Relaxed point defects in Ag2CdGeTe3Se (Cm)

Each is one defect in a periodic cell, named by the atoms that it adds and removes. Nearby atoms may have rearranged, and its site needn't be the most stable one. Unless it was free, the lattice is the bulk crystal's, which may come from another functional.

Ag in place of one Se atom (Ag13Cd6Ge6Se5Te18, charge -3), loosely relaxed in r2SCAN+rVV10:
48
Lattice="-4.2892 -8.8463 6.2321 4.2892 -8.8463 -6.2321 8.7866 -4.4231 6.2556" pbc="T T T"
Ag 3.977 -8.019 -5.203
Ag 4.398 -10.184 -3.299
Te 6.851 -11.002 -1.883
Te 1.999 -10.785 -1.646
Te 2.093 -6.682 -1.545
Ag 4.488 -10.918 -0.426
Ag 4.174 -15.073 -0.174
Ag 4.48 -6.46 -0.142
Ag 8.802 -11.01 0.132
Ag -0.152 -11.162 0.245
Ag 0.376 -1.698 0.188
Te 0.223 -13.683 1.307
Se 4.158 -13.025 1.444
Te 4.617 -8.776 1.434
Te 8.496 -13.338 1.528
Se -0.109 -8.813 1.485
Te 0.256 -4.214 1.508
Se 8.562 -8.835 1.577
Se 4.436 -4.394 1.564
Cd 2.18 -17.481 2.032
Ge 10.864 -13.05 2.787
Ge 2.261 -13.289 2.921
Cd 2.189 -8.86 2.953
Ge -2.037 -8.758 2.962
Ge 2.458 -4.381 2.99
Ge 6.65 -18.015 3.141
Cd 10.824 -17.632 3.079
Cd 6.227 -13.385 3.127
Ge 6.682 -8.829 3.105
Cd 6.583 -4.384 3.277
Te 2.337 -15.474 4.339
Te -2.047 -10.927 4.417
Te 2.174 -11.238 4.538
Te 2.205 -6.473 4.542
Te 6.606 -15.724 4.626
Te 6.504 -10.944 4.624
Te -2.349 -6.756 4.582
Te 6.815 -6.797 4.781
Te 6.992 -20.166 5.253
Ag 4.439 -6.729 6.136
Ag 4.379 -15.571 6.227
Ag -0.003 -11.079 6.307
Ag 8.66 -11.011 6.332
Ag 4.308 -10.863 6.322
Te 0.534 -8.609 7.36
Te 4.574 -13.246 7.719
Se 4.328 -8.757 7.827
Cd 6.623 -17.767 9.166

Ag in place of one Se atom (Ag13Cd6Ge6Se5Te18, charge -2, atomic moments summing to 0.6 μB), loosely relaxed in r2SCAN+rVV10:
48
Lattice="-4.2892 -8.8463 6.2321 4.2892 -8.8463 -6.2321 8.7866 -4.4231 6.2556" pbc="T T T"
Ag 3.992 -7.907 -5.27
Ag 4.326 -10.165 -3.309
Te 6.769 -11.018 -1.87
Te 1.967 -10.745 -1.697
Te 2.077 -6.692 -1.56
Ag 4.404 -10.944 -0.384
Ag 4.45 -6.453 -0.154
Ag 4.178 -15.132 -0.131
Ag 8.725 -10.963 0.098
Ag 0.426 -1.64 0.22
Ag -0.157 -11.184 0.274
Te 0.237 -13.699 1.31
Te 4.631 -8.77 1.429
Te 8.517 -13.316 1.478
Se 4.167 -13.06 1.457
Se -0.088 -8.833 1.481
Te 0.271 -4.214 1.465
Se 8.581 -8.815 1.587
Se 4.406 -4.429 1.597
Cd 2.15 -17.494 2.065
Ge 10.873 -12.99 2.727
Ge 2.275 -13.317 2.932
Cd 2.212 -8.888 2.952
Ge -2.004 -8.78 2.971
Ge 2.423 -4.389 2.996
Ge 6.762 -17.899 3.135
Cd 10.9 -17.639 3.107
Cd 6.273 -13.366 3.1
Ge 6.69 -8.839 3.093
Cd 6.581 -4.436 3.271
Te 2.32 -15.497 4.351
Te -2.032 -10.935 4.438
Te 2.168 -11.265 4.546
Te 2.192 -6.486 4.53
Te 6.605 -15.705 4.65
Te 6.503 -10.944 4.628
Te -2.336 -6.781 4.601
Te 6.824 -6.832 4.797
Te 6.879 -20.022 5.094
Ag 4.433 -6.727 6.12
Ag 4.357 -15.548 6.235
Ag 0 -11.113 6.335
Ag 8.66 -11.031 6.337
Ag 4.3 -10.887 6.317
Te 0.561 -8.687 7.475
Te 4.599 -13.248 7.736
Se 4.396 -8.774 7.826
Cd 6.643 -17.765 9.178

Ag in place of one Te atom (Ag13Cd6Ge6Se6Te17, charge +1), relaxed in r2SCAN+rVV10:
48
Lattice="-4.2892 -8.8463 6.2321 4.2892 -8.8463 -6.2321 8.7866 -4.4231 6.2556" pbc="T T T"
Se 4.153 -8.839 -4.6
Ge 2.211 -8.53 -3.147
Te 2.069 -10.737 -1.683
Te 6.517 -11.199 -1.595
Ag 4.205 -11.292 -0.136
Ag 4.17 -15.381 0.045
Ag 8.631 -11.118 0.189
Ag -0.12 -6.659 0.186
Ag 4.756 -6.478 0.576
Te 9.034 -13.546 1.345
Te 0.3 -13.251 1.398
Te 4.627 -9.005 1.418
Te 0.337 -4.311 1.415
Te 4.625 -17.689 1.452
Se -0.058 -8.865 1.545
Se 4.249 -13.272 1.567
Se 8.671 -8.911 1.619
Se 4.33 -4.246 1.64
Cd 6.625 -13.446 2.825
Cd 2.197 -17.751 2.969
Ge 6.715 -17.759 3.034
Ge 2.352 -13.254 3.043
Ge -1.991 -8.788 2.998
Cd 2.23 -8.834 2.995
Ge 6.688 -8.834 3.033
Cd -2.061 -4.283 3.023
Ge 2.382 -4.403 3.059
Ag 9.466 -10.97 3.527
Te 1.982 -15.369 4.543
Te 6.757 -11.025 4.5
Te -2.216 -6.707 4.539
Te 6.499 -15.669 4.578
Te 2.406 -11.179 4.612
Te 6.528 -6.802 4.621
Te 2.088 -6.502 4.571
Te 6.524 -19.763 4.686
Te -2.114 -10.815 4.665
Ag 4.202 -15.705 6.11
Ag 0.155 -11.099 6.14
Ag 4.234 -7.042 6.119
Ag 8.657 -15.357 6.205
Ag 8.677 -6.416 6.237
Ag 8.699 -20.061 6.32
Ag 4.562 -11.069 6.335
Te 4.706 -13.434 7.687
Se 4.396 -8.943 7.862
Cd 6.751 -17.358 9.132
Cd 2.352 -13.226 9.307

Ag in place of one Te atom (Ag13Cd6Ge6Se6Te17, charge -1), loosely relaxed in r2SCAN+rVV10:
48
Lattice="-4.2892 -8.8463 6.2321 4.2892 -8.8463 -6.2321 8.7866 -4.4231 6.2556" pbc="T T T"
Se 3.961 -8.863 -4.744
Cd 2.38 -13.277 -3.011
Cd 5.866 -8.883 -2.976
Te 6.713 -11.175 -1.735
Te 2.178 -6.796 -1.584
Te 2.261 -10.863 -1.508
Ag 4.241 -15.409 -0.079
Ag 4.494 -6.447 -0.058
Ag 4.583 -11.324 0.021
Ag -0.005 -10.991 0.089
Ag 8.799 -10.887 0.085
Te 4.669 -8.867 1.335
Se 4.404 -4.305 1.448
Se 4.358 -13.432 1.527
Te 0.244 -13.309 1.494
Te 8.855 -13.274 1.454
Se -0.109 -8.808 1.529
Te 0.325 -4.422 1.473
Se 8.664 -8.829 1.66
Ge 6.6 -17.616 2.769
Cd 2.253 -8.82 2.815
Ge -2.033 -8.844 2.983
Ge 6.675 -8.84 3.023
Ge 2.493 -4.494 3.005
Cd 6.523 -13.317 3.113
Ge 10.894 -13.289 3.075
Ge 2.407 -13.229 3.078
Te 6.557 -19.662 4.479
Te 2.426 -15.464 4.511
Te 6.432 -6.729 4.522
Te 6.697 -15.682 4.595
Te -2.322 -10.881 4.592
Te 6.469 -10.892 4.611
Te 2.227 -6.692 4.644
Te 2.195 -10.914 4.673
Te -2.246 -6.87 4.671
Ag -0.119 -11.188 6.055
Ag 8.665 -11.118 6.215
Ag 8.546 -19.962 6.289
Ag 4.544 -15.642 6.278
Ag 8.511 -6.605 6.272
Ag 4.304 -10.754 6.417
Ag 4.336 -6.875 6.398
Ag 1.539 -8.868 6.566
Te 4.703 -13.228 7.608
Se 4.617 -8.81 8.078
Cd 2.35 -13.18 9.217
Cd 6.672 -17.704 9.315

Ag in place of one Te atom (Ag13Cd6Ge6Se6Te17, charge -3), loosely relaxed in r2SCAN+rVV10:
48
Lattice="-4.2892 -8.8463 6.2321 4.2892 -8.8463 -6.2321 8.7866 -4.4231 6.2556" pbc="T T T"
Se 4.293 -8.896 -4.554
Ge 2.306 -8.862 -3.239
Te 6.55 -10.752 -1.927
Te 2.295 -10.883 -1.551
Te 2.196 -6.791 -1.612
Ag 8.546 -10.927 -0.073
Ag 4.617 -11.262 0.041
Ag 0.04 -10.975 0.045
Ag 4.514 -6.515 -0.032
Ag 3.849 -15.534 0.228
Te 8.939 -13.231 1.433
Te 0.463 -4.412 1.437
Te 0.321 -13.304 1.498
Te 4.565 -8.864 1.498
Se 4.343 -4.364 1.523
Se 4.271 -13.363 1.622
Se -0.049 -8.827 1.577
Se 8.616 -8.846 1.599
Cd 3.048 -17.721 1.995
Ge 6.76 -17.628 2.81
Ge -2.035 -8.865 2.959
Ge 6.683 -8.83 3.049
Cd 6.58 -13.33 3.052
Cd 2.214 -8.826 3.12
Cd -1.801 -4.375 3.071
Ge 2.477 -4.341 3.233
Ge 2.369 -13.385 3.28
Te 2.254 -15.842 4.315
Te -2.365 -10.948 4.509
Te -2.339 -6.795 4.513
Te 6.58 -19.662 4.577
Te 6.666 -15.653 4.634
Te 6.477 -10.912 4.625
Te 6.424 -6.709 4.559
Te 1.978 -11.021 4.852
Te 1.972 -6.649 4.865
Ag 4.294 -15.637 6.118
Ag 8.7 -11.144 6.228
Ag 8.505 -6.495 6.324
Ag 8.579 -20.096 6.404
Ag -0.427 -11.015 6.423
Ag 4.249 -10.792 6.36
Ag 4.26 -6.807 6.353
Ag 1.246 -8.85 6.785
Te 4.688 -13.282 7.574
Se 4.712 -8.799 7.98
Cd 6.681 -17.754 9.204
Cd 2.327 -13.134 9.212

Ag in place of one Te atom (Ag13Cd6Ge6Se6Te17, charge -2, atomic moments summing to 0.6 μB), loosely relaxed in r2SCAN+rVV10:
48
Lattice="-4.2892 -8.8463 6.2321 4.2892 -8.8463 -6.2321 8.7866 -4.4231 6.2556" pbc="T T T"
Se 4.299 -8.907 -4.565
Ge 2.323 -8.862 -3.241
Te 6.574 -10.848 -1.975
Te 2.288 -10.893 -1.574
Te 2.2 -6.798 -1.615
Ag 8.52 -10.948 -0.055
Ag 4.528 -6.517 -0.057
Ag 4.603 -11.227 0.021
Ag 0.086 -10.938 0.106
Ag 3.899 -15.634 0.211
Te 8.968 -13.255 1.442
Te 0.42 -4.432 1.393
Te 0.319 -13.284 1.496
Te 4.554 -8.85 1.496
Se 4.373 -4.334 1.494
Se 4.334 -13.402 1.551
Se -0.052 -8.794 1.608
Se 8.597 -8.847 1.592
Cd 3.092 -17.723 2.079
Ge 6.727 -17.626 2.924
Cd 6.601 -13.34 3.051
Ge 6.675 -8.837 3.053
Cd -1.842 -4.392 3.064
Ge 2.464 -4.359 3.101
Ge 2.417 -13.359 3.177
Cd 2.208 -8.797 3.163
Te 2.297 -15.778 4.263
Te -2.377 -10.937 4.519
Te -2.338 -6.802 4.527
Te 6.59 -19.676 4.644
Te 6.443 -10.92 4.62
Te 6.39 -6.73 4.577
Te 6.711 -15.627 4.697
Te 1.962 -11.072 4.812
Te 1.985 -6.495 4.8
Ag 4.307 -15.624 6.113
Ag 8.674 -11.167 6.196
Ag 8.475 -6.502 6.326
Ag 8.607 -20.076 6.445
Ag -0.415 -10.947 6.419
Ag 4.195 -10.797 6.367
Ag 4.194 -6.832 6.376
Ag 1.313 -8.881 6.825
Te 4.662 -13.274 7.59
Se 4.641 -8.813 7.998
Cd 6.662 -17.746 9.214
Ge 6.732 -13.287 9.217
Cd 2.333 -13.144 9.263

Cd in place of one Se atom (Ag12Cd7Ge6Se5Te18, charge +2), relaxed in r2SCAN+rVV10:
48
Lattice="-4.2892 -8.8463 6.2321 4.2892 -8.8463 -6.2321 8.7866 -4.4231 6.2556" pbc="T T T"
Cd 4.398 -8.831 -4.781
Ge 2.164 -8.842 -3.121
Te 6.401 -11.201 -1.588
Te 1.914 -10.916 -1.568
Te 1.953 -6.766 -1.57
Ag 4.115 -11.147 0.001
Ag 4.15 -6.522 -0.008
Ag 4.426 -15.33 0.08
Ag 8.552 -10.931 0.095
Te 4.741 -17.705 1.39
Te 4.645 -8.835 1.404
Te 0.225 -13.484 1.505
Te 8.929 -13.253 1.483
Se -0.067 -8.859 1.526
Te 0.26 -4.232 1.502
Se 4.275 -13.241 1.571
Se 8.625 -8.818 1.606
Se 4.311 -4.454 1.592
Ge -1.997 -8.85 2.943
Cd 2.255 -8.835 2.944
Ge 2.37 -13.333 3.024
Cd 6.531 -13.257 3.03
Ge 6.697 -8.832 3.037
Ge 2.397 -4.4 3.034
Ge 6.766 -17.702 3.053
Cd 10.875 -8.872 3.059
Cd 2.634 -17.736 3.186
Te 2.253 -11.218 4.521
Te -1.92 -10.9 4.547
Te -1.941 -6.782 4.527
Te 6.468 -19.775 4.634
Te 6.546 -15.618 4.608
Te 2.126 -15.396 4.622
Te 6.592 -10.908 4.612
Te 6.528 -6.761 4.636
Te 2.254 -6.495 4.559
Ag 8.844 -19.875 5.892
Ag 8.88 -6.653 5.935
Ag 4.32 -15.605 6.248
Ag 4.365 -10.942 6.233
Ag 0.172 -11.236 6.305
Ag 4.345 -6.731 6.319
Ag 8.531 -15.536 6.479
Ag 8.578 -11.029 6.479
Te 4.677 -13.27 7.662
Se 4.371 -8.866 7.811
Cd 2.326 -13.271 9.262
Cd 6.62 -8.79 9.277

Cd in place of one Se atom (Ag12Cd7Ge6Se5Te18, charge -2), loosely relaxed in r2SCAN+rVV10:
48
Lattice="-4.2892 -8.8463 6.2321 4.2892 -8.8463 -6.2321 8.7866 -4.4231 6.2556" pbc="T T T"
Cd 3.978 -8.962 -5.217
Te 6.555 -11.109 -1.78
Te 2.028 -10.847 -1.619
Te 2.06 -6.795 -1.596
Ag 4.33 -11.265 -0.184
Ag 0.743 -2.469 -0.148
Ag 4.313 -6.724 -0.023
Ag 4.571 -15.395 0.072
Ag 8.572 -10.941 0.079
Te 4.548 -9.034 1.424
Te 4.674 -17.734 1.485
Te 0.107 -13.418 1.475
Se 4.137 -13.286 1.534
Se -0.12 -8.858 1.479
Te 0.302 -4.453 1.585
Te 8.526 -13.172 1.655
Se 8.432 -8.855 1.661
Se 4.378 -4.649 1.655
Cd 1.973 -17.714 2.502
Ge 10.866 -13.214 2.911
Cd 2.181 -8.918 2.897
Ge 2.238 -13.389 3.013
Cd 10.677 -8.967 3.013
Ge 6.707 -17.606 3.108
Cd 10.894 -17.577 3.083
Ge 2.444 -4.485 3.111
Cd 6.234 -13.149 3.211
Ge 6.521 -8.465 3.258
Te -1.598 -10.987 4.347
Te 2.183 -15.525 4.477
Te -1.812 -6.782 4.462
Te 2.233 -11.288 4.556
Te 2.463 -6.613 4.622
Te 6.561 -19.68 4.708
Te 6.427 -15.575 4.697
Te 6.502 -10.771 4.656
Te 7.03 -6.1 5.287
Ag 9.014 -19.802 5.879
Ag 8.642 -15.486 6.31
Ag 8.646 -11.107 6.288
Ag 4.326 -10.839 6.271
Ag 4.193 -15.627 6.371
Ag 4.575 -6.626 6.425
Ag 0.273 -11.335 6.525
Te 4.593 -13.226 7.667
Se 4.353 -8.799 7.869
Ge 6.746 -13.295 9.171
Cd 2.336 -13.204 9.385

Cd in place of one Se atom (Ag12Cd7Ge6Se5Te18, charge -4), loosely relaxed in r2SCAN+rVV10:
48
Lattice="-4.2892 -8.8463 6.2321 4.2892 -8.8463 -6.2321 8.7866 -4.4231 6.2556" pbc="T T T"
Te 6.634 -10.443 -1.92
Te 2.041 -10.896 -1.549
Te 2.155 -6.869 -1.549
Ag 4.54 -11.158 -0.327
Ag 0.514 -2.603 -0.341
Ag 8.667 -10.927 -0.111
Ag 0.55 -15.672 0.049
Ag 4.501 -6.793 -0.003
Ag 4.778 -15.257 0.124
Ag -0.035 -6.593 0.087
Cd 12.428 -13.553 0.934
Te 4.73 -17.706 1.449
Se 4.013 -13.186 1.468
Te 4.48 -9.085 1.52
Se -0.215 -8.865 1.456
Te 0.103 -13.447 1.571
Te 8.42 -13.1 1.627
Se 4.298 -4.647 1.591
Se 8.459 -8.977 1.737
Te 0.286 -4.364 1.673
Cd 1.857 -17.486 1.953
Cd 2.047 -8.916 2.912
Ge 10.734 -13.29 2.961
Cd 10.882 -17.623 3.107
Cd 6.062 -13.159 3.138
Cd 10.722 -9.014 3.058
Cd 6.449 -4.354 3.104
Ge 6.655 -17.674 3.215
Ge 2.243 -13.529 3.239
Ge 6.495 -8.636 3.303
Ge 2.472 -4.245 3.341
Te 2.275 -16.026 4.434
Te 2.329 -11.184 4.52
Te -1.605 -11.003 4.459
Te -1.724 -6.811 4.481
Te 2.49 -6.687 4.515
Te 6.479 -15.554 4.692
Te 6.828 -19.784 4.798
Te 6.519 -10.914 4.758
Te 6.785 -6.196 5.214
Ag 4.254 -15.766 6.383
Ag 8.663 -15.55 6.394
Ag 4.324 -10.91 6.4
Ag 0.484 -11.338 6.531
Ag 4.368 -6.648 6.539
Te 4.515 -13.35 7.716
Se 4.304 -8.834 7.972
Ge 6.695 -13.336 9.22

Cd in place of one Te atom (Ag12Cd7Ge6Se6Te17, charge +2), relaxed in r2SCAN+rVV10:
48
Lattice="-4.2892 -8.8463 6.2321 4.2892 -8.8463 -6.2321 8.7866 -4.4231 6.2556" pbc="T T T"
Se 4.233 -8.973 -4.615
Ge 2.272 -8.835 -3.237
Te 6.476 -11.192 -1.575
Te 2.03 -10.868 -1.608
Cd 2.281 -6.613 -1.571
Ag 4.191 -11.293 -0.052
Ag 4.201 -15.346 0.036
Ag 8.646 -11.076 0.07
Ag -0.052 -6.642 0.143
Ag 4.467 -6.507 0.351
Te 4.66 -17.665 1.44
Te 9.016 -13.421 1.403
Te 0.253 -13.309 1.395
Te 4.612 -8.981 1.433
Se 8.649 -8.888 1.515
Se -0.027 -8.837 1.546
Te 0.297 -4.317 1.452
Se 4.245 -13.285 1.614
Se 4.28 -4.319 1.622
Cd 6.61 -13.346 2.931
Cd 2.288 -17.752 2.994
Ge 6.726 -17.727 3.047
Ge 2.314 -13.244 3.044
Ge -1.99 -8.779 2.956
Cd 2.244 -8.83 3.047
Ge 6.743 -8.846 2.992
Cd -2.087 -4.413 3.063
Ge 2.365 -4.393 3.082
Te 6.785 -10.972 4.527
Te 6.556 -19.783 4.636
Te 6.465 -15.638 4.586
Te 1.992 -15.371 4.552
Te 2.325 -11.19 4.639
Te -2.07 -10.818 4.618
Te -2.221 -6.784 4.604
Te 6.547 -6.791 4.554
Te 2.132 -6.47 4.618
Ag 8.722 -6.504 6.137
Ag 4.199 -15.629 6.174
Ag 0.113 -11.124 6.235
Ag 4.581 -10.928 6.224
Ag 4.306 -6.946 6.169
Ag 8.583 -15.381 6.273
Ag 8.656 -20.146 6.359
Te 4.713 -13.303 7.626
Se 4.406 -8.883 7.871
Cd 6.636 -17.323 9.045
Cd 2.352 -13.239 9.237

Cd in place of one Te atom (Ag12Cd7Ge6Se6Te17, charge -2), loosely relaxed in r2SCAN+rVV10:
48
Lattice="-4.2892 -8.8463 6.2321 4.2892 -8.8463 -6.2321 8.7866 -4.4231 6.2556" pbc="T T T"
Se 4.221 -8.915 -4.617
Ge 2.296 -8.877 -3.199
Te 6.499 -10.991 -1.786
Te 2.214 -10.922 -1.573
Te 2.198 -6.801 -1.603
Ag 3.93 -14.949 -0.135
Ag 8.598 -10.899 -0.049
Ag 4.508 -6.516 -0.029
Ag 4.444 -11.227 0.08
Ag 0.008 -10.938 0.111
Te 0.295 -13.302 1.482
Te 8.967 -13.198 1.463
Te 4.532 -8.84 1.519
Te 0.446 -4.437 1.458
Se 4.357 -4.372 1.505
Se -0.027 -8.8 1.611
Se 8.602 -8.83 1.603
Se 4.282 -13.263 1.74
Cd 2.709 -17.96 2.274
Ge 6.79 -17.574 2.822
Ge -2.02 -8.887 2.971
Ge 6.667 -8.826 3.048
Cd 6.645 -13.293 3.12
Cd -1.833 -4.429 3.07
Cd 2.204 -8.981 3.168
Ge 2.502 -4.495 3.214
Ge 2.305 -13.379 3.257
Te 2.251 -15.787 4.329
Te 6.548 -19.635 4.51
Te -2.349 -10.965 4.521
Te -2.411 -6.831 4.543
Te 6.426 -6.691 4.534
Te 6.672 -15.643 4.655
Te 6.467 -10.883 4.654
Te 1.909 -11.171 4.902
Te 2.049 -6.788 4.941
Ag 4.296 -15.633 6.125
Ag 8.701 -11.143 6.223
Ag 4.208 -10.814 6.323
Ag 8.502 -6.558 6.294
Ag 8.489 -20.068 6.409
Ag 4.36 -6.77 6.415
Ag -0.504 -10.978 6.542
Cd 0.781 -8.613 6.981
Te 4.723 -13.281 7.567
Se 4.681 -8.833 7.95
Cd 6.656 -17.764 9.216
Cd 2.355 -13.135 9.174

Cd in place of one Te atom (Ag12Cd7Ge6Se6Te17, charge -4), loosely relaxed in r2SCAN+rVV10:
48
Lattice="-4.2892 -8.8463 6.2321 4.2892 -8.8463 -6.2321 8.7866 -4.4231 6.2556" pbc="T T T"
Se 4.267 -8.913 -4.631
Ge 2.32 -8.86 -3.258
Te 6.599 -11.112 -1.958
Te 2.289 -10.886 -1.597
Te 2.161 -6.799 -1.64
Ag 8.576 -10.909 -0.1
Ag 4.492 -6.529 -0.097
Ag 4.595 -11.182 -0.016
Ag 0.058 -10.914 0.071
Ag -0.108 -15.594 0.174
Ag 3.456 -15.74 0.467
Te 0.548 -4.418 1.31
Se 4.51 -4.293 1.312
Se 4.346 -13.399 1.402
Te 9.014 -13.25 1.374
Te 0.327 -13.243 1.517
Te 4.448 -8.834 1.533
Se 0.041 -8.786 1.633
Se 8.585 -8.845 1.575
Cd 2.804 -17.783 2.374
Ge 6.939 -17.664 2.881
Cd 6.563 -13.376 2.866
Ge -1.987 -8.868 2.932
Ge 6.622 -8.828 3
Cd -1.625 -4.363 3.024
Ge 2.689 -4.697 3.076
Ge 2.546 -13.135 3.225
Cd 2.234 -8.751 3.405
Te 2.27 -15.639 4.297
Te -2.337 -6.769 4.428
Te 6.465 -10.965 4.524
Te -2.389 -10.941 4.476
Te 6.351 -6.686 4.497
Te 6.642 -19.7 4.585
Te 6.727 -15.634 4.586
Te 1.874 -10.883 5.182
Te 1.746 -6.657 5.202
Ag 4.333 -15.66 6.063
Ag 8.635 -11.162 6.204
Ag 4.217 -6.86 6.333
Ag 8.435 -6.531 6.251
Ag 4.342 -10.794 6.354
Ag -0.682 -10.853 6.591
Cd 1.068 -8.802 7.044
Te 4.765 -13.306 7.521
Se 4.827 -8.803 7.985
Cd 2.367 -13.111 9.097
Cd 6.683 -17.757 9.167

Cd in place of one Te atom (Ag12Cd7Ge6Se6Te17, charge -3, atomic moments summing to 0.7 μB), loosely relaxed in r2SCAN+rVV10:
48
Lattice="-4.2892 -8.8463 6.2321 4.2892 -8.8463 -6.2321 8.7866 -4.4231 6.2556" pbc="T T T"
Se 4.227 -8.911 -4.614
Ge 2.302 -8.87 -3.203
Te 6.518 -11.113 -1.839
Te 2.228 -10.897 -1.554
Te 2.173 -6.793 -1.61
Ag 3.892 -14.986 -0.156
Ag 8.565 -10.874 -0.061
Ag 4.5 -6.522 -0.083
Ag 4.5 -11.185 0.052
Ag 0.003 -10.952 0.109
Se 4.416 -4.357 1.401
Te 0.302 -13.307 1.497
Te 8.986 -13.182 1.454
Te 4.506 -8.818 1.53
Te 0.427 -4.451 1.452
Se -0.006 -8.807 1.622
Se 8.581 -8.824 1.599
Se 4.323 -13.257 1.652
Cd 2.723 -17.949 2.344
Ge 6.799 -17.585 2.817
Cd 6.621 -13.31 3.047
Ge -2.012 -8.897 2.969
Ge 6.646 -8.82 3.048
Cd -1.808 -4.418 3.116
Cd 2.208 -8.977 3.236
Ge 2.575 -4.631 3.152
Ge 2.37 -13.303 3.296
Te 2.258 -15.784 4.312
Te 6.533 -19.648 4.508
Te -2.377 -10.98 4.506
Te -2.445 -6.841 4.532
Te 6.423 -6.673 4.523
Te 6.675 -15.635 4.633
Te 6.45 -10.902 4.628
Te 1.851 -11.051 5.066
Te 2.037 -6.825 5.055
Ag 4.293 -15.622 6.109
Ag 8.671 -11.15 6.229
Ag 4.236 -10.81 6.345
Ag 8.491 -6.572 6.314
Ag 8.47 -20.059 6.411
Ag 4.399 -6.768 6.446
Ag -0.601 -10.93 6.585
Cd 0.776 -8.635 7
Te 4.734 -13.284 7.562
Se 4.714 -8.83 7.984
Cd 2.336 -13.121 9.13
Cd 6.661 -17.766 9.183

Cd in place of one Ge atom (Ag12Cd7Ge5Se6Te18, charge -2), loosely relaxed in r2SCAN+rVV10:
48
Lattice="-4.2892 -8.8463 6.2321 4.2892 -8.8463 -6.2321 8.7866 -4.4231 6.2556" pbc="T T T"
Se 4.438 -8.826 -4.827
Cd 2.378 -8.868 -3.231
Cd 2.185 -4.491 -3.137
Te 6.448 -11.149 -1.678
Te 2.129 -11.043 -1.508
Te 2.137 -6.685 -1.508
Ag 4.255 -15.352 0.017
Ag 8.57 -10.927 0.032
Ag 4.3 -11.242 0.082
Ag 4.294 -6.452 0.093
Te 4.712 -17.686 1.419
Te 8.874 -13.276 1.366
Te 4.665 -8.85 1.409
Te 0.268 -4.395 1.435
Te 0.242 -13.281 1.472
Se -0.073 -8.851 1.53
Se 4.29 -13.319 1.65
Se 8.671 -8.851 1.623
Se 4.331 -4.367 1.649
Cd 2.269 -17.679 2.895
Cd 2.247 -8.859 2.93
Ge 6.771 -17.695 3.034
Ge 2.329 -13.308 3.036
Cd 6.647 -13.284 2.984
Ge -1.976 -8.854 3
Ge 6.722 -8.858 3.04
Ge 2.344 -4.389 3.024
Cd -2.072 -4.367 3.064
Te -2.148 -6.78 4.534
Te 2.152 -6.514 4.529
Te 6.537 -19.736 4.642
Te 6.525 -15.636 4.606
Te 2.188 -15.375 4.607
Te 2.18 -11.2 4.571
Te -2.155 -10.916 4.551
Te 6.522 -10.93 4.612
Te 6.533 -6.792 4.627
Ag 8.733 -19.979 6.234
Ag 4.275 -6.763 6.237
Ag 8.715 -6.526 6.243
Ag 4.323 -15.617 6.292
Ag 8.662 -15.387 6.275
Ag -0.032 -11.174 6.252
Ag 8.673 -11.155 6.277
Ag 4.305 -10.924 6.27
Te 4.702 -13.267 7.682
Se 4.413 -8.841 7.827
Cd 2.349 -13.256 9.317

Cd in place of one Ge atom (Ag12Cd7Ge5Se6Te18, charge -1, atomic moments summing to 0.7 μB), loosely relaxed in r2SCAN+rVV10:
48
Lattice="-4.2892 -8.8463 6.2321 4.2892 -8.8463 -6.2321 8.7866 -4.4231 6.2556" pbc="T T T"
Se 4.446 -8.838 -4.8
Cd 2.337 -8.876 -3.26
Te 6.432 -11.154 -1.686
Te 2.135 -11.036 -1.495
Te 2.145 -6.692 -1.499
Ag 4.252 -15.353 0.021
Ag 8.559 -10.92 0.015
Ag 4.304 -11.231 0.097
Ag 4.304 -6.45 0.097
Te 4.72 -17.687 1.411
Te 8.845 -13.277 1.353
Te 4.672 -8.844 1.413
Te 0.265 -4.379 1.427
Te 0.245 -13.3 1.451
Se -0.085 -8.844 1.537
Se 4.288 -13.317 1.642
Se 8.681 -8.863 1.628
Se 4.335 -4.368 1.644
Cd 2.304 -17.673 2.912
Cd 2.25 -8.858 2.933
Ge 6.766 -17.688 3.038
Ge 2.339 -13.299 3.037
Cd 6.631 -13.292 2.992
Ge 6.731 -8.867 3.042
Ge -2.002 -8.848 2.985
Ge 2.357 -4.395 3.025
Cd -2.097 -13.325 3.086
Cd -2.081 -4.379 3.065
Te -2.153 -6.788 4.542
Te 2.139 -6.51 4.526
Te 6.535 -19.73 4.646
Te 6.529 -15.635 4.617
Te 2.188 -15.365 4.603
Te 2.181 -11.195 4.568
Te -2.146 -10.906 4.551
Te 6.535 -10.935 4.618
Te 6.536 -6.801 4.628
Ag 8.729 -20.012 6.237
Ag 4.27 -6.778 6.223
Ag 8.723 -6.51 6.233
Ag 4.323 -15.631 6.294
Ag 8.67 -15.385 6.287
Ag -0.023 -11.177 6.251
Ag 8.69 -11.146 6.28
Ag 4.313 -10.908 6.267
Te 4.68 -13.264 7.67
Se 4.414 -8.832 7.837
Cd 2.347 -13.254 9.326
